Crystal record: Y3Sc3RhSi2 (P-62m)

The starting structure is a guess, made by putting other elements into another crystal's structure, and relaxing or resizing it with learned potentials.

Method
The DFT code relaxed the cell in PBEsol, with the DFT code's soft PAW datasets, plane waves to 420 eV, Gaussian smearing of 0.1 eV. That geometry also served for the hybrid HSE06. A copy was also relaxed with the machine-learned potential PET-MAD-S 1.6.

Computing times, on virtual CPUs of a shared AMD EPYC server
Method | k-points | One run
PBEsol | 5×5×8 | 28 s on 1 CPU
r2SCAN | 5×5×8 | 55 s on 1 CPU
HSE06 | 5×5×8 | 65 s on 6 CPUs
HSE12 | 5×5×8 | 70 s on 6 CPUs
PET-MAD-S 1.6 | n/a | under 1 s on 1 CPU
One run is the wall time to compute the 9-atom cell from scratch, at fixed geometry with those k-points, plus any analysis of its bands, orbitals and charges, which differs between methods.

HSE06 tends to make a metal's bands too wide and its moments too large, so a GGA is often nearer to measurement. The density of states is a broadened average over interpolated bands, and can be 20% or more from the value at the Fermi level itself.

Structure
data_Y3Sc3RhSi2
_symmetry_space_group_name_H-M 'P-62m'
_symmetry_Int_Tables_number 189
_cell_length_a 7.392
_cell_length_b 7.392
_cell_length_c 4.139
_cell_angle_alpha 90
_cell_angle_beta 90
_cell_angle_gamma 120
loop_
_atom_site_label
_atom_site_fract_x
_atom_site_fract_y
_atom_site_fract_z
Si1 0.3333 0.6667 0.5
Sc1 0 0.7575 0.5
Y1 0 0.4155 0
Rh1 0 0 0

Properties
Formation energy (eV/atom): PBEsol gives −0.691, PET-MAD-S 1.6 gives −0.739
Volume per atom (Å³): PBEsol gives 21.76, PET-MAD-S 1.6 gives 22.46
Bulk modulus (GPa): PBEsol gives 84, PET-MAD-S 1.6 gives 73
Density of states at E_F (states/eV per atom): PBEsol gives 1.14, HSE06 gives 0.79
Shear modulus (GPa): PBEsol gives 44, PET-MAD-S 1.6 gives 39

It has no band gap in PBEsol, and the states at the Fermi level are mainly Sc d and Y d. It has none in HSE06 or HSE12 either.

Stability
At 0 K, PBEsol finds no imaginary vibration in a supercell of 108 atoms, though r2SCAN in a DFT program finds an imaginary vibration in a supercell of 108 atoms, which may only come from too few k-points.